Relaxed structures: amorphous As22Ge15Se63

A learned potential made each cell by melting and quenching, and set its density. DFT then relaxed only the atoms.

A cell of the glass (As18Ge12Se51), relaxed in r2SCAN-D3:
81
Lattice="13.6791 0 0 0 13.6791 0 0 0 13.6791" pbc="T T T"
Ge 10.216 8.717 0.054
Ge 7.625 11.512 0.313
Se 2.851 1.015 0.378
As 13.354 9.318 0.407
Se 9.26 6.62 0.627
Se 5.095 5.008 0.695
As 5.751 7.364 0.683
Se 9.079 13.276 1.036
Se 13.125 12.87 1.116
Ge 4.994 12.183 1.485
Se 11.391 9.824 1.759
Se 1.583 6.501 1.898
Ge 1.646 13.312 1.862
Se 2.879 11.262 1.96
Se 6.616 10.62 2.276
Se 5.376 0.697 2.421
Ge 3.724 5.705 2.483
Se 8.522 2.894 2.714
As 0.233 4.681 2.683
Ge 7.732 0.516 2.767
Se 4.939 7.69 2.935
Se 12.137 6.085 3.338
Se 11.26 0.306 3.602
As 11.056 2.5 3.806
Se 1.639 0.55 4.036
Se 0.891 9.229 4.078
Se 3.506 4.044 4.157
Se 7.288 3.982 4.362
As 1.234 4.122 4.926
Ge 13.234 7.405 4.991
As 0.057 12.63 5.001
Se 8.002 13.534 4.989
As 5.961 1.036 5.661
Se 1.28 10.687 5.891
Se 7.931 10.17 6.021
Se 11.219 7.908 6.129
Se 10.594 2.971 6.188
Se 1.046 6.093 6.29
Se 10.994 11.545 6.449
Ge 8.313 3.378 6.481
Se 4.426 9.364 6.473
Se 4.179 13.337 6.548
Se 6.544 8.377 6.573
Se 0.111 0.291 6.988
Se 7.054 1.738 7.689
Se 3.683 3.512 7.678
Se 8.011 5.387 7.714
Ge 9.346 10.674 7.89
Ge 12.106 12.742 8.136
As 11.898 7.922 8.421
Ge 4.427 10.273 8.678
Se 4.753 12.622 8.702
As 4.613 5.454 8.81
Se 11.326 5.667 9.171
Se 9.768 8.718 9.208
As 10.429 0.418 9.359
Se 8.709 12.388 9.436
Se 0.079 3.119 9.451
As 6.78 4.418 9.581
Se 13.283 11.296 9.604
Ge 2.455 3.145 9.655
Se 2.629 9.372 10
Se 6.153 9.585 10.108
As 13.466 5.36 10.176
Se 2.867 1.093 10.716
Se 3.339 5.007 10.838
As 4.418 8.052 10.947
Se 7.091 6.113 11.297
Se 11.519 0.266 11.467
As 11.831 11.55 11.515
As 9.426 5.963 11.972
Se 9.608 3.563 12.135
Se 12.049 8.362 12.242
As 1.156 1.513 12.393
Se 8.653 10.031 12.491
As 13.117 5.108 12.682
As 0.208 11.51 12.948
Se 5.683 12.321 12.898
Se 1.425 3.843 13.095
Se 3.928 8.555 13.235
Se 11.564 3.374 13.406

A cell of the glass (As18Ge12Se51), relaxed in r2SCAN-D3:
81
Lattice="13.6791 0 0 0 13.6791 0 0 0 13.6791" pbc="T T T"
Se 3.57 2.631 0.043
Se 12.151 8.16 0.036
Se 7.675 2.799 0.095
As 11.608 11.909 0.113
Se 6.12 13.235 0.102
Ge 1.552 11.154 0.232
Se 5.516 7.801 0.423
Se 12.187 0.516 0.754
Se 8.849 10.174 0.781
Ge 3.958 9.514 0.905
Se 12.582 4.84 1.274
Se 1.687 9.091 1.427
As 10.981 6.666 1.551
Se 2.824 4.135 1.673
Se 1.943 13.002 1.655
Ge 7.015 1.199 1.764
Se 12.424 11.032 2.184
As 13.396 13.211 2.591
As 11.652 3.126 2.765
Ge 5.675 8.041 2.787
Se 8.963 0.455 2.873
Se 5.042 10.317 2.908
As 4.711 4.507 3.219
Se 5.38 1.567 3.287
Se 11.785 7.892 3.505
Se 7.763 7.312 3.614
Se 0.179 2.557 3.721
Se 3.843 6.823 3.667
Se 8.961 10.712 4.086
As 12.856 5.899 4.334
Se 10.882 4.546 4.533
As 7.793 0.058 4.948
Se 3.695 3.686 5.243
Ge 7.993 8.96 5.326
Se 13.122 1.166 5.468
Se 9.633 12.277 5.719
Se 1.996 9.174 5.865
Se 8.454 2.119 6.112
Se 12.331 10.095 6.191
Se 5.96 9.585 6.387
As 0.806 11.185 6.38
As 3.723 5.692 6.56
Se 12.905 6.181 6.742
Se 3.59 0.739 6.91
Se 9.528 7.942 6.894
Se 6.133 5.622 7.017
Ge 0.076 8.34 6.985
As 0.244 2.459 7.361
Ge 6.035 7.781 7.921
Ge 8.594 1.064 8.203
As 5.222 1.772 8.378
Se 11.911 3.364 8.369
Se 2.819 4.47 8.48
Se 10.58 13.501 8.535
Se 6.661 13.474 8.585
Se 0.29 0.557 8.848
Ge 2.613 0.064 8.947
As 8.27 8.146 8.876
As 0.468 11.027 8.897
Se 0.455 8.676 9.305
Se 4.257 8.017 9.413
Se 2.77 11.47 9.493
As 8.542 10.533 9.663
As 11.229 1.714 9.968
Se 8.954 2.656 9.986
Ge 3.963 5.739 10.114
As 8.91 6.083 10.225
Se 11.273 6.383 10.293
Se 3.934 1.376 10.399
Se 10.677 10.195 10.737
Se 5.868 4.596 10.918
Se 6.729 10.529 11.229
Ge 10.666 8.086 11.879
As 7.252 1.102 12.079
Se 2.739 5.91 12.096
Se 9.225 13.388 12.098
Se 8.505 7.228 12.31
Se 13.528 11.36 12.309
Se 3.636 10.933 12.748
As 4.631 4.736 13.115
Ge 7.897 11.62 13.053

A cell of the glass (As18Ge12Se51), relaxed in r2SCAN-D3:
81
Lattice="13.6791 0 0 0 13.6791 0 0 0 13.6791" pbc="T T T"
Se 12.908 7.06 0.442
Ge 2.034 9.134 0.362
As 7.635 9.937 0.645
Se 0.47 10.908 0.642
Se 5.702 4.418 0.873
Se 10.042 9.687 0.966
Ge 5.634 2.083 1.161
Se 4.188 9.818 1.199
Se 12.198 1.686 1.549
Se 1.303 7.219 1.547
Se 0.563 0.546 1.57
Ge 2.038 2.414 1.683
Se 7.753 1.857 2.196
Se 7.584 11.802 2.205
As 7.635 4.269 2.363
As 10.008 11.623 2.422
Se 3.954 1.476 2.737
Se 6.773 7.724 2.755
Se 1.061 4.003 3.184
As 4.515 8.497 3.224
Ge 12.667 2.873 3.539
Se 12.414 9.357 3.823
Se 10.761 4.214 3.888
Se 11.745 6.398 3.992
As 10.1 10.014 4.305
Se 6.527 4.423 4.502
Se 7.273 6.633 4.78
As 4.944 10.49 4.754
Se 1.283 12.27 5.203
As 1.335 0.983 5.49
Se 12.69 1.552 5.504
Se 3.104 9.572 6.009
Se 0.911 6.734 6.129
Se 6.804 9.667 6.081
Se 10.958 11.466 6.09
As 12.71 9.811 6.21
Se 4.747 1.422 6.256
As 12.237 6.153 6.359
Se 8.278 13.358 6.521
As 2.734 11.744 7.05
Se 11.236 8.158 7.188
Se 3.952 6.116 7.486
Ge 7.387 11.423 7.591
Ge 6.48 0.712 7.658
Se 1.55 0.812 7.886
As 3.272 2.5 7.979
Se 10.623 3 8.393
As 1.729 6.498 8.388
Se 6.932 2.882 8.496
Se 7.595 6.367 8.565
Se 0.933 4.199 8.817
Se 1.378 10.651 8.821
Se 5.748 12.517 8.937
Se 8.96 10.276 8.959
Ge 5.365 6.924 9.21
As 12.355 1.906 9.599
Se 5.233 9.223 9.84
Ge 8.837 2.634 9.876
Se 4.152 1.96 10.216
As 11.128 13.466 10.244
Se 12.476 6.458 10.303
As 1.526 12.294 10.533
Ge 7.459 9.593 10.697
Se 8.944 0.508 10.889
Ge 7.593 5.915 10.906
As 0.314 4.774 11.097
Se 5.254 5.717 11.251
Se 11.977 9.755 11.264
As 2.207 1.579 11.608
Se 12.53 2.98 11.719
Se 8.826 4.116 11.75
Se 3.512 11.699 11.742
Se 1.966 8.428 11.753
Se 8.579 7.849 11.898
Ge 13.322 7.942 11.908
Ge 13.433 11.407 12.1
Se 7.355 11.308 12.325
Se 11.933 13.214 12.498
Se 5.645 0.689 12.933
As 3.375 13.634 13.174
Se 2.627 3.39 13.252

A cell of the glass (As18Ge12Se51), relaxed in r2SCAN-D3:
81
Lattice="13.6791 0 0 0 13.6791 0 0 0 13.6791" pbc="T T T"
Se 5.436 6.344 0.022
Se 0.149 11.825 0.527
Ge 5.259 4.014 0.561
Ge 12.761 6.031 0.936
Se 6.578 9.73 0.91
As 4.433 12.923 0.891
Se 8.64 4.424 1.296
As 7.881 11.715 1.339
Ge 0.906 0.242 1.39
Ge 8.126 8.081 1.684
Se 12.032 4.089 2.122
Se 3.084 0.531 2.358
Ge 5.099 6.525 2.393
Se 10.035 9.293 2.359
Se 6.299 13.121 2.433
Se 13.253 7.668 2.576
Se 3.106 7.77 2.735
Se 11.191 0.936 2.928
Se 4.667 4.24 2.853
As 13.415 0.347 3.541
Se 7.029 7.171 3.606
As 11.059 7.483 3.558
Se 1.504 10.716 3.602
As 3.778 9.841 3.776
Ge 13.163 4.012 4.219
Se 1.001 2.224 4.415
As 11.93 10.816 4.65
As 9.363 3.61 4.798
Ge 10.442 0.181 5.066
Se 9.721 11.624 5.146
Se 0.696 5.859 5.16
Se 8.493 1.427 5.459
Se 1.576 12.18 5.451
Se 11.653 8.634 5.584
Se 11.486 3.5 5.901
Se 3.537 9.296 6.092
Se 8.048 4.945 6.317
As 5.875 9.114 6.375
Se 2.178 4.709 6.596
Se 12.219 0.219 6.713
As 13.162 11.7 6.659
Se 6.597 11.223 7.446
As 5.793 1.186 7.47
Se 8.949 8.484 7.91
As 4.705 12.608 7.939
As 0.701 3.392 8.004
Se 5.298 7.374 7.955
Se 2.094 1.441 8.16
Ge 9.124 4.648 8.422
Se 11.284 5.726 8.465
Se 4.18 2.456 8.738
Se 9.37 2.331 8.98
Se 12.356 9.072 8.972
Ge 7.206 7.667 9.277
Se 7.151 1.755 9.47
Se 9.707 12.132 9.539
As 10.46 7.687 9.619
Se 1.991 7.105 10.053
Se 7.816 5.551 10.187
Ge 11.66 10.945 10.238
Se 1.232 3.814 10.339
As 4.772 9.963 10.279
As 5.384 12.414 10.288
Se 13.542 12.425 10.342
Se 1.537 9.281 10.854
As 0.212 5.895 11.071
Se 6.842 9.076 11.142
Se 3.472 13.402 11.353
Ge 9.643 12.294 11.907
Se 3.397 9.683 12.218
Se 10.876 10.309 12.398
Ge 13.023 13.284 12.506
Se 10.838 0.465 12.738
As 4.953 0.974 12.751
Se 7.488 12.592 12.785
Se 0.569 1.546 13.096
Se 3.55 2.881 13.097
Se 11.046 6.642 13.079
Se 1.087 5.835 13.352
As 8.668 6.364 13.58
Se 7.329 2.984 13.669

A cell of the glass (As18Ge12Se51), relaxed in r2SCAN-D3:
81
Lattice="13.6791 0 0 0 13.6791 0 0 0 13.6791" pbc="T T T"
Se 0.991 4.825 0.043
Ge 0.572 2.55 0.549
As 0.308 13.009 0.485
Se 5.141 4.299 0.726
Se 5.986 0.206 0.758
Se 9.359 1.226 1.101
Ge 8.06 8.583 1.075
As 8.953 3.575 1.375
Se 5.84 9.313 1.358
Ge 13.12 9.767 1.445
Se 1.815 9.965 1.377
Se 11.23 4.433 1.519
Se 12.126 11.913 1.642
As 4.276 12.659 1.86
Se 7.763 6.493 2.204
Se 9.63 9.77 2.385
Ge 7.475 0.76 2.484
As 5.463 7.194 2.546
Se 0.333 2.061 2.885
As 10.52 7.763 3.429
Se 12.928 8.337 3.365
Ge 12.044 3.302 3.455
Se 6.858 2.667 3.81
As 5.361 11.829 3.917
Se 7.666 12.576 3.911
Se 3.929 0.072 3.958
Se 2.585 5.926 3.957
Se 10.682 1.676 4.529
Se 2.675 9.562 4.728
Se 12.708 5.095 4.887
Se 5.754 7.467 4.92
Ge 8.744 2.868 5.322
Se 0.703 12.201 5.365
Ge 1.287 4.608 5.48
As 12.102 10.011 5.458
As 3.459 7.426 5.626
Se 1.849 2.324 5.661
Se 9.09 5.118 5.666
Se 10.288 8.455 5.741
Se 6.437 10.281 6.667
As 5.894 1.231 6.77
As 1.724 10.5 6.758
As 12.843 13.418 6.79
Se 10.797 11.917 6.933
Se 13.477 9.025 7.118
Se 8.185 1.729 7.333
Se 5.012 3.368 7.533
Ge 10.869 5.36 7.546
Se 1.856 5.155 7.732
Se 11.65 2.952 7.837
As 2.68 2.882 7.906
As 7.319 12 8.164
As 6.52 8.695 8.473
Se 5.507 13.49 8.716
Se 4.116 8.527 8.915
Se 13.549 12.735 9
Ge 11.401 11.705 9.264
Se 9.22 5.656 9.46
As 12.987 3.452 9.731
Se 12.955 5.871 9.869
Se 11.311 9.435 9.945
Se 7.187 10.458 10.007
Se 9.782 12.885 10.532
Se 5.814 4.511 10.749
Se 3.52 4.91 10.985
As 10.875 5.717 11.167
As 4.257 8.459 11.302
Se 11.319 3.347 11.506
Se 1.869 8.149 11.605
Se 4.171 10.827 11.968
Se 0.385 11.836 12.076
Ge 10.607 9.732 12.21
Se 8.556 8.47 12.436
Se 8.506 4.125 12.715
Ge 2.019 10.243 12.688
Se 10.474 12.092 12.667
As 6.541 5.55 12.839
Ge 3.16 3.955 13.148
Se 12.669 1.127 13.156
Se 12.261 8.426 13.366
Se 2.702 1.674 13.642

A cell of the glass (As18Ge13Se52), relaxed in r2SCAN-D3:
83
Lattice="13.7879 0 0 0 13.7879 0 0 0 13.7879" pbc="T T T"
Se 12.201 0.419 0.01
Se 10.925 3.934 0.193
As 7.217 5.146 0.253
Se 5.075 12.472 0.315
As 7.012 8.666 0.444
As 13.346 12.26 0.887
Se 8.29 13.672 1.307
Ge 10.64 0.016 1.753
Se 4.358 6.08 2.118
Se 1.239 13.604 2.066
Se 13.71 3.736 2.269
Se 2.872 10.085 2.277
As 2.052 6.828 2.412
Se 8.262 9.316 2.443
Ge 11.333 3.534 2.505
Se 11.583 11.793 2.497
Se 3.057 2.711 3.111
Se 6.91 3.319 3.136
As 6.696 10.997 3.127
Se 13.009 8.904 3.218
Ge 2.225 12.002 3.499
Se 8.026 12.963 3.545
Se 10.702 1.56 3.595
Ge 4.768 4.284 3.597
As 0.178 5.645 3.677
Se 10.395 5.299 3.807
As 2.81 8.485 4.08
Se 4.12 13.233 4.261
As 10.898 8.609 4.47
Ge 8.272 4.594 4.63
As 0.635 9.065 5.137
Ge 2.115 2.84 5.287
Se 0.805 11.429 5.314
Se 7.597 6.748 5.398
Se 6.786 10.527 5.496
Se 10.502 10.739 5.562
Se 0.754 1.016 5.84
Se 0.889 4.828 5.801
Se 4.512 5.092 5.804
Ge 5.055 12.051 6.082
Se 11.607 7.679 6.578
Se 8.24 3.429 6.705
Se 3.945 3.039 6.772
Se 5.898 0.219 7.103
Se 11.712 3.177 7.113
Se 9.561 13.595 7.051
As 11.786 9.951 7.438
Ge 7.67 5.577 7.517
As 4.752 8.754 7.483
Se 3.571 10.812 7.465
As 0.037 2.239 7.822
As 8.589 8.674 8.052
Ge 10.755 1.389 8.325
Se 2.917 7.547 8.433
As 7.663 13.007 8.391
Se 5.63 5.665 8.711
Se 12.81 0.368 8.969
Se 9.235 6.543 8.997
Se 1.254 9.085 9.178
Se 6.543 9.242 9.327
Se 10.179 9.959 9.276
Se 13.065 5.803 9.482
Se 9.358 2.398 9.955
As 7.442 1.002 10.152
Se 2.944 4.483 10.204
As 13.493 7.897 10.593
Se 5.071 12.088 10.574
As 6.491 6.903 10.703
As 1.954 1.709 10.855
Ge 0.806 4.902 11.067
Se 4.496 7.712 11.701
Se 1.504 13.138 11.741
Se 6.141 4.55 11.932
Se 8.456 13.431 11.864
Se 3.998 1.822 12.117
Se 0.238 2.877 12.126
Ge 3.796 13.269 12.227
Ge 6.63 11.98 12.358
Ge 3.773 5.431 12.466
Se 0.846 6.828 12.466
Se 8.023 10.094 12.58
Se 8.744 3.347 13.477
Se 8.633 7.018 13.543
